Relaxed structures: Al0.875Ga0.125N/Al0.4375Ga0.5625N on AlN(10−10)

Each layer is strained to the substrate's lattice, and an alloy is one quasirandom cell.

A superlattice of the two layers (Al42Ga22N64), relaxed in r2SCAN:
128
Lattice="9.94 0 0 0 6.204 0 0 0 21.839" pbc="T T T"
Al 3.692 1.549 0.887
N 5.575 1.548 0.934
Al 8.686 1.547 0.905
N 0.641 1.553 0.887
N 0.677 4.651 0.936
Al 3.706 4.654 0.899
N 5.593 4.656 0.931
Ga 8.677 4.657 0.905
Al 1.231 0.01 1.807
N 3.114 0.002 1.797
Al 6.179 0.002 1.81
N 8.067 0.038 1.829
Al 1.232 3.092 1.807
N 3.116 3.1 1.794
Al 6.178 3.1 1.804
N 8.067 3.064 1.82
N 0.638 0 3.599
N 0.638 3.102 3.598
Al 3.692 3.107 3.595
N 5.576 3.142 3.581
Al 8.684 3.109 3.595
Al 3.69 6.199 3.596
N 5.574 6.164 3.584
Al 8.685 6.197 3.6
Al 1.228 1.552 4.497
N 3.121 1.551 4.497
Ga 6.181 1.551 4.5
N 8.126 1.552 4.465
Al 1.218 4.653 4.504
N 3.106 4.652 4.506
Al 6.187 4.653 4.506
N 8.089 4.652 4.502
N 0.698 1.552 6.303
Al 3.689 1.551 6.301
N 5.58 1.55 6.34
Ga 8.69 1.551 6.309
N 0.628 4.653 6.301
Al 3.702 4.653 6.299
N 5.596 4.653 6.297
Al 8.673 4.653 6.298
Al 1.23 3.109 7.208
N 3.116 3.105 7.204
Al 6.176 3.106 7.203
N 8.067 3.139 7.223
Al 1.231 6.197 7.205
N 3.117 6.201 7.205
Al 6.175 6.2 7.207
N 8.066 6.167 7.225
N 0.637 0.006 8.996
Al 3.693 0.008 9.003
N 5.575 0.034 8.987
Al 8.686 0.004 8.998
N 0.638 3.096 9.003
Al 3.693 3.095 9.001
N 5.573 3.068 8.977
Al 8.687 3.098 8.994
Al 1.231 1.548 9.906
N 3.117 1.552 9.926
Al 6.179 1.556 9.902
N 8.069 1.553 9.867
Ga 6.194 4.649 9.898
Al 1.219 4.656 9.896
N 3.103 4.653 9.871
N 8.138 4.65 9.877
N 0.676 1.518 11.701
Al 3.711 1.552 11.729
N 5.593 1.59 11.689
Ga 8.682 1.561 11.713
N 5.628 4.617 11.736
Ga 8.697 4.643 11.728
N 0.695 4.688 11.7
Ga 3.7 4.654 11.725
Al 1.25 0.003 12.645
Ga 6.177 0.011 12.648
N 3.123 0.039 12.679
N 8.098 0.002 12.658
Ga 1.242 3.101 12.656
N 3.165 3.066 12.691
Al 6.185 3.092 12.652
N 8.066 3.099 12.706
N 5.579 3.103 14.428
N 0.706 6.166 14.448
N 0.614 3.143 14.489
Al 3.715 3.11 14.487
Al 8.684 3.106 14.479
Al 3.685 6.198 14.482
N 5.551 6.203 14.469
Ga 8.712 6.198 14.478
Ga 1.241 1.56 15.403
N 3.168 1.557 15.382
Ga 6.189 1.553 15.398
N 8.125 1.58 15.394
Al 1.25 4.648 15.406
N 3.132 4.648 15.419
N 8.109 4.622 15.402
Ga 6.18 4.652 15.407
N 5.641 1.517 17.247
Ga 8.683 1.544 17.242
Ga 3.714 1.552 17.245
N 0.693 4.621 17.206
Al 3.7 4.652 17.236
N 5.574 4.688 17.245
Ga 8.699 4.658 17.24
N 0.675 1.582 17.252
Al 1.252 3.107 18.163
N 3.123 3.139 18.193
Ga 6.18 3.11 18.175
N 8.099 3.104 18.185
Ga 1.243 6.2 18.181
N 3.164 6.167 18.202
Al 6.189 6.196 18.168
N 8.069 6.199 18.22
N 5.581 0.006 19.941
N 0.614 0.033 20.013
Al 3.714 0.003 19.999
Al 8.682 0.006 19.997
N 0.707 3.068 19.963
Al 3.683 3.098 19.998
N 5.552 3.094 19.996
Ga 8.711 3.092 20.004
Al 1.236 1.547 20.925
N 3.12 1.543 20.919
Ga 6.189 1.544 20.93
Ga 1.252 4.658 20.925
N 3.189 4.659 20.926
Ga 6.177 4.657 20.918
N 8.113 4.684 20.902
N 8.128 1.515 20.955
